Relaxed surfaces of LaLuSe3 (Pnma)

Miller indices refer to the conventional cell with roughly a = 15.4 Å, b = 10.1 Å, c = 6.9 Å. A slab's termination, or an adsorbate's site, needn't be the most stable one. Unless it was free, the lattice is the bulk crystal's, which may come from another functional.

A (011) slab (16 La, 16 Lu and 48 Se atoms), relaxed in r2SCAN+rVV10:
80
Lattice="12.2104 0 0 0 15.3878 0 0 0 27.0786" pbc="T T F"
Se 0.761 1.355 7.685
Se 6.866 6.339 7.685
Lu 3.276 1.642 8.556
Lu 9.382 6.052 8.556
Se 5.926 2.194 8.773
Se 12.031 5.5 8.773
Se 4.171 10.828 8.764
Se 10.276 12.254 8.764
La 6.236 8.755 9.281
La 0.131 14.327 9.281
Se 9.638 0.579 9.54
Se 3.532 7.115 9.54
Se 9.379 8.325 9.792
Se 3.274 14.757 9.792
La 11.63 2.848 9.954
La 5.525 4.846 9.954
Lu 2.448 9.503 10.313
Lu 8.553 13.579 10.313
Se 2.707 3.37 10.476
Se 8.813 4.323 10.476
Se 7.287 11.13 10.865
Se 1.182 11.952 10.865
Lu 7.637 1.836 10.989
Lu 1.532 5.858 10.989
La 10.663 10.576 11.268
La 4.558 12.505 11.268
Se 0.553 0.55 11.791
Se 6.658 7.144 11.791
Se 0.407 8.257 11.759
Se 6.512 14.825 11.759
La 3.772 1.035 12.418
La 9.877 6.659 12.418
Se 3.959 9.853 12.46
Se 10.065 13.229 12.46
Se 5.822 3.32 12.592
Se 11.928 4.374 12.592
Lu 6.643 9.636 13.162
Lu 0.538 13.446 13.162
Se 9.041 1.635 13.409
Se 2.936 6.058 13.409
Se 9.275 9.329 13.67
Se 3.17 13.752 13.67
Lu 11.673 1.942 13.916
Lu 5.567 5.752 13.916
Se 0.283 11.014 14.486
Se 6.388 12.068 14.486
Se 2.146 2.159 14.618
Se 8.251 5.535 14.618
La 2.333 8.729 14.66
La 8.438 14.353 14.66
Se 5.698 0.563 15.32
Se 11.804 7.131 15.32
Se 5.552 8.244 15.287
Se 11.657 14.838 15.287
La 7.652 2.882 15.811
La 1.547 4.812 15.811
Lu 10.678 9.529 16.09
Lu 4.573 13.552 16.09
Se 11.028 3.436 16.213
Se 4.923 4.258 16.213
Se 3.398 11.064 16.602
Se 9.503 12.017 16.602
Lu 3.657 1.809 16.765
Lu 9.762 5.885 16.765
La 6.685 10.542 17.124
La 0.58 12.54 17.124
Se 8.937 0.631 17.286
Se 2.831 7.063 17.286
Se 8.678 8.273 17.538
Se 2.573 14.809 17.538
La 12.079 1.061 17.797
La 5.974 6.633 17.797
Se 1.935 3.134 18.314
Se 8.04 4.56 18.314
Se 0.179 9.887 18.306
Se 6.284 13.194 18.306
Lu 2.829 9.336 18.523
Lu 8.934 13.746 18.523
Se 5.344 9.049 19.393
Se 11.449 14.033 19.393

A (100) slab (8 La, 8 Lu and 24 Se atoms), relaxed in r2SCAN+rVV10:
40
Lattice="6.8587 0 0 0 10.102 0 0 0 29.9215" pbc="T T F"
Se 5.269 5.313 7.982
Se 5.269 9.84 7.982
Se 1.866 7.577 8.401
La 5.995 2.526 8.846
Se 3.061 2.526 9.008
Lu 2.926 5.279 9.262
Lu 2.926 9.874 9.262
La 6.132 7.577 9.833
Se 0.604 0.579 10.687
Se 0.604 4.472 10.687
Se 4.026 5.732 11.649
Se 4.026 9.421 11.649
La 2.469 2.526 12.074
Se 0.347 7.577 12.691
Lu 6.278 0.007 13.108
Lu 6.278 5.044 13.108
Se 5.201 2.526 13.283
La 3.022 7.577 13.906
Se 1.816 0.615 14.405
Se 1.816 4.436 14.405
Se 5.043 5.666 15.517
Se 5.043 9.487 15.517
La 3.837 2.526 16.016
Se 1.658 7.577 16.638
Lu 0.581 5.058 16.813
Lu 0.581 10.095 16.813
Se 6.511 2.526 17.23
La 4.389 7.577 17.848
Se 2.833 0.681 18.272
Se 2.833 4.37 18.272
Se 6.255 5.63 19.234
Se 6.255 9.523 19.234
La 0.727 2.526 20.089
Lu 3.933 0.228 20.659
Lu 3.933 4.823 20.659
Se 3.798 7.577 20.913
La 0.864 7.577 21.075
Se 4.992 2.526 21.52
Se 1.59 0.262 21.94
Se 1.59 4.789 21.94

A (211) slab (24 La, 24 Lu and 72 Se atoms), relaxed in r2SCAN+rVV10 with the first 72 atoms held:
120
Lattice="12.2104 0 0 -4.5052 19.1202 0 0 0 31.9595" pbc="T T F"
La 1.558 9.335 12.143
Lu 6.066 13.054 12.106
Lu -4.13 17.888 12.219
Se 1.812 15.932 12.387
Se 0.521 1.534 12.548
La -0.678 4.369 12.573
Se 6.936 8.327 12.731
Se 4.266 11 12.676
Se -1.483 17.834 12.804
Lu 7.744 2.88 12.938
Lu 9.583 7.785 12.956
Se 2.784 4.441 13.307
Se 0.011 7.122 13.342
La 3.811 1.551 13.452
Se -1.184 13.868 13.488
La 2.278 13.145 13.635
La 5.427 5.975 13.757
Se 8.889 5.252 13.905
La 3.894 17.569 13.941
Se 7.694 11.998 14.05
Se 4.921 14.679 14.085
Lu -1.878 11.335 14.437
Lu -0.039 16.24 14.455
Se 9.188 1.286 14.589
Se 3.439 8.12 14.717
Se 0.77 10.793 14.661
La 8.383 14.751 14.82
Se 7.184 17.586 14.845
Se 5.893 3.189 15.006
Lu 11.836 1.232 15.173
Lu 1.639 6.066 15.287
La 6.147 9.785 15.25
Se 1.187 18.57 15.374
Se 9.437 8.916 15.501
Se -0.212 3.999 15.604
Se 2.264 1.058 15.921
Se 1.589 14.694 16.039
Se 4.065 11.753 16.356
Se 6.626 6.836 16.458
Se -1.839 16.302 16.586
La 9.916 5.967 16.709
Lu 2.213 9.686 16.672
Lu 4.227 14.52 16.786
Se -2.04 12.564 16.953
La 7.68 1.001 17.14
Se 4.373 17.286 17.115
Se 0.413 7.632 17.242
Se 3.083 4.959 17.298
Se 6.875 14.466 17.37
Lu 5.73 4.417 17.523
Lu -0.613 18.633 17.505
Se 11.142 1.073 17.874
Se 8.369 3.754 17.909
La 7.664 17.303 18.019
Se 7.174 10.5 18.054
La -1.574 9.777 18.202
La 1.574 2.607 18.324
Se 5.037 1.884 18.472
La 0.042 14.201 18.507
Se 3.842 8.63 18.617
Se 1.069 11.311 18.652
Lu 6.48 7.967 19.004
Lu 8.318 12.872 19.022
Se 9.127 7.425 19.228
Se 0.83 17.038 19.156
Se -0.413 4.752 19.284
La 4.531 11.383 19.387
Se 3.332 14.218 19.411
Se -2.465 18.941 19.573
Lu 3.478 16.984 19.74
La 2.294 6.417 19.817
Lu 9.997 2.698 19.854
Se 10.233 0.179 8.045
Se 2.482 17.373 8.93
La 6.122 16.58 9.204
Se -0.708 15.166 9.338
La 0.147 1.708 9.606
Se -3.394 17.979 9.571
Lu 8.367 0.427 9.975
Se 0.684 4.638 9.963
Se 4.587 14.184 9.987
Lu 1.934 14.8 9.977
Se 3.308 1.866 10.225
Se 7.351 11.441 10.238
La -0.224 18.038 10.183
Lu 3.321 4.597 10.695
Se 3.636 7.597 10.71
La -1.991 12.988 10.813
Se 9.599 2.776 10.855
Lu 5.554 9.558 10.877
Se 1.136 12.261 10.939
Se 6 4.436 11.369
Se 5.431 18.041 11.544
Se 7.97 15.075 11.709
Se -1.601 10.068 11.896
Se 6.466 0.563 11.996
Se -2.613 15.19 19.963
Se 5.453 5.684 20.064
Se 8.093 0.677 20.251
Se 6.127 16.831 20.415
Se -2.148 11.316 20.59
Se 2.716 3.492 21.021
La 5.843 2.764 21.146
Lu 10.509 6.195 21.083
Se 6.464 12.976 21.105
Se 0.216 8.155 21.249
Lu 0.532 11.155 21.265
Se 8.712 4.311 21.721
Se 0.545 13.886 21.734
La -0.428 16.834 21.776
Lu 1.919 0.952 21.982
Se 11.475 1.568 21.973
Se 3.168 11.114 21.997
Lu 7.695 15.325 21.985
La 3.706 14.044 22.353
Se 2.741 16.893 22.389
Se 4.561 0.586 22.622
La 5.436 18.292 22.755
Se -3.135 17.499 23.029
Se 5.83 15.573 23.915

A (001) slab (16 La, 16 Lu and 48 Se atoms), relaxed in r2SCAN+rVV10:
80
Lattice="10.102 0 0 0 15.3878 0 0 0 30.5065" pbc="T T F"
Se 5.423 4.399 7.892
Se 9.73 4.399 7.892
Se 2.526 2.001 8.341
La 7.577 6.226 9.001
La 2.526 4.858 9.133
Lu 5.065 2.079 9.162
Lu 10.088 2.079 9.162
Se 7.577 9.288 9.877
Se 7.577 1.547 10.068
Se 0.493 7.059 10.069
Se 4.558 7.059 10.069
Se 0.498 14.836 10.247
Se 4.553 14.836 10.247
La 2.526 12.827 11.042
Lu 5.248 9.364 11.265
Lu 9.906 9.364 11.265
Se 0.687 3.382 11.398
Se 4.364 3.382 11.398
La 7.577 14.346 11.512
Se 2.526 9.937 11.712
Se 7.577 5.549 11.788
La 2.526 1.113 12.078
Se 5.676 12.004 12.279
Se 9.477 12.004 12.279
Lu 0.093 5.813 12.46
Lu 4.958 5.813 12.46
La 7.577 2.831 12.817
Se 5.682 0.56 13.488
Se 9.471 0.56 13.488
Se 2.526 6.182 13.563
Se 5.641 8.252 13.676
Se 9.512 8.252 13.676
Se 2.526 13.905 13.674
La 7.577 10.556 14.313
Lu 0.023 13.515 14.631
Lu 5.028 13.515 14.631
La 2.526 8.905 14.719
Se 5.683 4.341 14.774
Se 9.47 4.341 14.774
Se 2.526 2.191 14.95
Se 7.577 13.197 15.556
Se 0.632 11.047 15.732
Se 4.419 11.047 15.732
La 7.577 6.483 15.787
Lu 5.074 1.873 15.876
Lu 10.079 1.873 15.876
La 2.526 4.832 16.194
Se 7.577 1.483 16.833
Se 0.59 7.136 16.831
Se 4.461 7.136 16.831
Se 7.577 9.206 16.944
Se 0.631 14.828 17.019
Se 4.42 14.828 17.019
La 2.526 12.557 17.69
Lu 5.144 9.575 18.046
Lu 10.009 9.575 18.046
Se 0.625 3.384 18.227
Se 4.426 3.384 18.227
La 7.577 14.275 18.428
Se 2.526 9.839 18.719
Se 7.577 5.451 18.795
La 2.526 1.042 18.994
Se 5.738 12.005 19.109
Se 9.415 12.005 19.109
Lu 0.196 6.023 19.242
Lu 4.855 6.023 19.242
La 7.577 2.561 19.464
Se 5.549 0.552 20.26
Se 9.604 0.552 20.26
Se 5.544 8.328 20.437
Se 9.609 8.328 20.437
Se 2.526 13.841 20.438
Se 2.526 6.1 20.63
Lu 0.014 13.309 21.345
Lu 5.037 13.309 21.345
La 7.577 10.53 21.373
La 2.526 9.161 21.505
Se 7.577 13.387 22.166
Se 0.372 10.988 22.614
Se 4.679 10.988 22.614
